Relaxed structures: Imma Zn2SnO4(101) [spinel (111)] on Pnnm InS(101)

2 cells of Zn2SnO4(101) on 1 of InS(101), with [1-1-1] along [10-1]; the film is strained by +0.2% and −2.7% in the plane and +1.1% along its normal. The learned potential PET-MAD placed the film on the substrate, for up to three pairs of terminations. DFT then relaxed up to 6 Å on each side of the interface, with the rest of the substrate held and the rest of the film rigid, and the same atoms of each slab alone.

The interface (32 In, 80 O, 32 S, 20 Sn and 40 Zn atoms), relaxed in r2SCAN+rVV10:
204
Lattice="5.9813 0 0 0 10.6999 0 0 0 60.48" pbc="T T F"
S 0.596 3.794 6.844
S 3.587 1.556 6.887
S 0.738 7.026 6.956
S 3.728 9.033 6.959
In 3.274 6.56 7.094
In 0.283 9.495 7.087
In 1.133 1.46 7.256
In 4.133 3.897 7.252
In 0.435 6.563 9.485
In 3.429 9.486 9.492
S 0.762 1.569 9.852
S 3.756 3.79 9.852
S 3.869 7.008 9.86
S 0.878 9.044 9.857
In 4.206 1.359 10.143
In 1.222 3.999 10.154
In 3.679 6.625 12.418
In 0.689 9.425 12.418
S 4.036 1.636 12.732
S 1.046 3.714 12.732
S 1.173 6.986 12.844
S 4.163 9.064 12.844
In 1.529 1.275 13.158
In 4.52 4.075 13.158
In 1.065 6.625 15.385
In 4.056 9.425 15.385
S 1.422 1.636 15.699
S 4.413 3.714 15.699
S 4.54 6.986 15.811
S 1.549 9.064 15.811
In 4.896 1.275 16.125
In 1.906 4.075 16.125
In 4.432 6.625 18.351
In 1.442 9.425 18.351
S 4.789 1.636 18.666
S 1.798 3.714 18.666
S 1.925 6.986 18.778
S 4.916 9.064 18.778
In 2.282 1.275 19.092
In 5.273 4.075 19.092
In 1.818 6.625 21.318
In 4.809 9.425 21.318
S 2.175 1.636 21.633
S 5.165 3.714 21.633
S 5.292 6.986 21.745
S 2.301 9.064 21.745
In 5.649 1.275 22.059
In 2.658 4.075 22.059
In 5.219 6.643 24.277
In 2.2 9.405 24.311
S 5.525 1.639 24.607
S 2.514 3.721 24.605
S 2.68 6.935 24.574
S 5.664 9.101 24.706
In 3.013 1.289 24.959
In 5.969 4.076 25.04
In 2.624 6.506 27.075
In 5.508 9.526 27.242
S 2.995 9.038 27.386
S 2.926 1.77 27.561
S 5.919 3.798 27.576
S 0.137 7.049 27.563
In 0.458 1.42 28.116
In 3.567 4.274 28.528
Zn 1.861 8.918 29.335
Zn 3.336 0.946 29.741
Zn 0.233 6.247 29.727
O 0.392 2.434 30.304
O 3.336 2.848 30.262
O 1.822 5.232 30.343
O 4.659 5.232 30.285
O 1.772 10.633 30.301
O 4.84 10.598 30.374
O 3.268 7.921 30.458
O 0.429 8.103 30.491
Sn 1.793 3.483 31.433
Sn 4.772 8.86 31.445
Sn 0.346 0.77 31.499
Zn 4.804 3.47 31.508
Sn 3.284 6.137 31.48
Zn 1.734 8.741 31.976
O 1.789 1.751 32.635
O 3.253 4.393 32.635
O 4.761 7.088 32.625
O 4.941 1.73 32.668
O 0.322 4.195 32.657
O 0.224 9.785 32.713
O 1.959 6.972 32.806
O 3.35 9.57 32.756
Zn 3.386 0.757 33.324
Zn 0.332 6.039 33.326
Zn 0.304 2.572 33.983
Zn 3.388 7.866 34.022
Zn 3.18 4.425 34.646
Zn 0.193 9.786 34.729
O 3.28 0.758 35.331
O 0.229 0.942 35.309
O 1.627 3.434 35.324
O 4.795 3.424 35.32
O 0.289 6.108 35.331
O 3.219 6.291 35.309
O 1.804 8.774 35.32
O 4.617 8.784 35.324
Zn 1.739 1.698 36.489
Sn 4.73 1.697 36.492
Sn 0.243 4.372 36.492
Sn 1.739 7.047 36.492
Zn 4.73 7.048 36.489
Sn 3.233 9.722 36.492
O 3.248 2.455 37.67
O 0.197 2.637 37.653
O 1.671 5.322 37.665
O 4.839 5.312 37.655
O 0.258 7.805 37.67
O 3.188 7.987 37.653
O 1.848 10.662 37.655
O 4.661 10.672 37.665
Zn 3.292 4.315 38.301
Zn 0.301 9.665 38.301
Zn 3.185 0.835 38.98
Zn 0.195 6.185 38.98
Zn 0.094 2.701 39.66
Zn 3.084 8.051 39.66
O 1.714 1.694 40.298
O 4.527 1.705 40.303
O 3.189 4.379 40.309
O 0.138 4.562 40.288
O 4.704 7.044 40.298
O 1.536 7.055 40.303
O 0.198 9.729 40.309
O 3.128 9.912 40.288
Sn 3.143 2.643 41.47
Zn 1.648 5.319 41.467
Sn 4.639 5.318 41.47
Sn 0.152 7.993 41.47
Sn 1.648 10.668 41.47
Zn 4.639 10.669 41.467
O 0.167 0.726 42.648
O 3.097 0.908 42.631
O 1.757 3.583 42.633
O 4.571 3.593 42.643
O 3.158 6.076 42.648
O 0.107 6.258 42.631
O 1.58 8.943 42.643
O 4.748 8.933 42.633
Zn 0.21 2.586 43.28
Zn 3.201 7.936 43.28
Zn 3.095 4.456 43.958
Zn 0.104 9.806 43.958
Zn 2.994 0.972 44.638
Zn 0.003 6.322 44.638
O 0.107 2.65 45.287
O 3.038 2.833 45.266
O 1.623 5.315 45.276
O 4.436 5.326 45.281
O 3.098 8 45.287
O 0.047 8.183 45.266
O 1.445 10.676 45.281
O 4.614 10.665 45.276
Sn 0.061 0.914 46.448
Sn 1.558 3.589 46.448
Zn 4.548 3.59 46.445
Sn 3.052 6.264 46.448
Zn 1.558 8.94 46.445
Sn 4.548 8.939 46.448
O 1.489 1.863 47.621
O 4.657 1.854 47.611
O 0.076 4.346 47.626
O 3.006 4.529 47.609
O 1.667 7.204 47.611
O 4.48 7.213 47.621
O 3.067 9.696 47.626
O 0.016 9.879 47.609
Zn 3.11 0.857 48.258
Zn 0.12 6.207 48.258
Zn 2.972 8.107 48.93
Zn 0.02 2.671 48.969
Zn 2.896 4.514 49.564
Zn 5.886 9.965 49.602
O 1.345 3.612 50.238
O 4.474 3.558 50.228
O 2.911 6.364 50.205
O 1.484 8.891 50.24
O 4.338 8.941 50.222
O 2.986 0.866 50.271
O 5.911 1.089 50.257
O 5.955 6.249 50.331
Zn 4.417 7.227 51.279
Sn 5.904 4.439 51.391
Sn 1.491 7.186 51.4
Sn 4.401 1.801 51.49
Sn 2.94 9.856 51.485
Zn 1.399 1.76 51.609
O 5.862 2.782 52.512
O 2.966 8.038 52.458
O 1.545 0.03 52.591
O 4.373 0.07 52.589
O 2.911 2.591 52.569
O 4.487 5.396 52.663
O 1.298 5.483 52.708
O 0.005 7.937 52.698
Zn 2.885 4.385 52.779
Zn 5.954 9.845 52.808
Zn 5.748 6.351 53.635

The strained slab of Imma Zn2SnO4(101) [spinel (111)] alone (80 O, 20 Sn and 40 Zn atoms), relaxed in r2SCAN+rVV10:
140
Lattice="5.9813 0 0 0 10.6999 0 0 0 38.4" pbc="T T F"
Zn 1.934 8.928 7.232
Zn 3.406 1.001 7.645
O 1.804 0.004 7.686
Zn 0.315 6.187 7.705
O 3.374 2.799 7.822
O 4.745 5.263 7.835
O 3.402 7.907 7.825
O 4.91 10.562 7.812
O 0.419 2.576 7.883
O 1.907 5.264 7.869
O 0.405 8.07 7.917
Zn 4.891 3.523 8.84
Sn 0.369 0.855 8.893
Sn 1.883 3.497 8.927
Sn 3.367 6.128 8.937
Sn 4.801 8.888 8.927
Zn 1.704 8.762 9.816
O 1.809 1.711 10.139
O 4.829 7.141 10.116
O 4.969 1.704 10.152
O 0.395 4.206 10.185
O 3.316 4.431 10.151
O 3.384 9.591 10.234
O 0.216 9.84 10.184
O 2.019 6.966 10.282
Zn 3.415 0.807 10.84
Zn 0.389 5.998 10.851
Zn 0.313 2.582 11.44
Zn 3.506 7.814 11.527
Zn 3.203 4.418 12.123
Zn 0.203 9.824 12.248
O 3.301 0.773 12.832
O 0.25 0.956 12.811
O 1.648 3.448 12.826
O 4.817 3.438 12.822
O 0.311 6.122 12.832
O 3.241 6.305 12.811
O 1.826 8.787 12.822
O 4.639 8.798 12.826
Zn 1.761 1.712 13.99
Sn 4.752 1.711 13.993
Sn 0.265 4.386 13.993
Sn 1.761 7.061 13.993
Zn 4.752 7.062 13.99
Sn 3.255 9.736 13.993
O 3.27 2.469 15.172
O 0.219 2.651 15.154
O 1.693 5.336 15.166
O 4.861 5.326 15.157
O 0.28 7.819 15.172
O 3.21 8.001 15.154
O 1.87 10.676 15.157
O 4.683 10.686 15.166
Zn 3.314 4.329 15.803
Zn 0.323 9.679 15.803
Zn 3.207 0.849 16.482
Zn 0.216 6.199 16.482
Zn 0.116 2.715 17.161
Zn 3.106 8.065 17.161
O 1.736 1.708 17.8
O 4.548 1.719 17.804
O 3.211 4.393 17.81
O 0.16 4.576 17.789
O 1.558 7.069 17.804
O 4.726 7.058 17.8
O 0.22 9.743 17.81
O 3.15 9.926 17.789
Sn 3.164 2.657 18.971
Zn 1.67 5.333 18.968
Sn 4.661 5.332 18.971
Sn 0.174 8.007 18.971
Sn 1.67 10.682 18.971
Zn 4.661 10.683 18.968
O 0.189 0.74 20.15
O 3.119 0.922 20.133
O 1.779 3.597 20.135
O 4.593 3.607 20.144
O 3.18 6.09 20.15
O 0.129 6.272 20.133
O 4.77 8.947 20.135
O 1.602 8.957 20.144
Zn 0.232 2.6 20.781
Zn 3.223 7.95 20.781
Zn 3.116 4.47 21.459
Zn 0.126 9.82 21.459
Zn 3.016 0.986 22.139
Zn 0.025 6.336 22.139
O 0.129 2.664 22.788
O 3.06 2.847 22.767
O 1.645 5.329 22.778
O 4.458 5.34 22.782
O 3.12 8.014 22.788
O 0.069 8.197 22.767
O 1.467 10.69 22.782
O 4.636 10.679 22.778
Sn 0.083 0.928 23.949
Sn 1.58 3.603 23.95
Zn 4.57 3.604 23.947
Sn 3.074 6.278 23.949
Zn 1.579 8.954 23.947
Sn 4.57 8.953 23.95
O 1.511 1.877 25.122
O 4.679 1.868 25.113
O 0.098 4.36 25.128
O 3.028 4.543 25.111
O 1.689 7.218 25.113
O 4.502 7.227 25.122
O 3.089 9.71 25.128
O 0.038 9.893 25.111
Zn 3.132 0.871 25.759
Zn 0.141 6.221 25.759
Zn 2.994 8.121 26.432
Zn 0.042 2.685 26.471
Zn 2.917 4.528 27.066
Zn 5.907 9.979 27.104
O 1.366 3.626 27.74
O 4.496 3.572 27.73
O 2.933 6.378 27.706
O 1.506 8.905 27.741
O 4.36 8.955 27.724
O 3.008 0.879 27.773
O 5.933 1.103 27.758
O 5.977 6.263 27.833
Zn 4.439 7.241 28.781
Sn 5.926 4.453 28.893
Sn 1.513 7.2 28.902
Sn 4.423 1.815 28.992
Sn 2.962 9.87 28.987
Zn 1.421 1.774 29.11
O 5.884 2.796 30.013
O 2.988 8.052 29.959
O 1.567 0.044 30.092
O 4.395 0.084 30.091
O 2.933 2.605 30.07
O 4.508 5.41 30.165
O 1.32 5.497 30.21
O 0.027 7.951 30.2
Zn 2.907 4.399 30.281
Zn 5.976 9.859 30.309
Zn 5.77 6.365 31.137
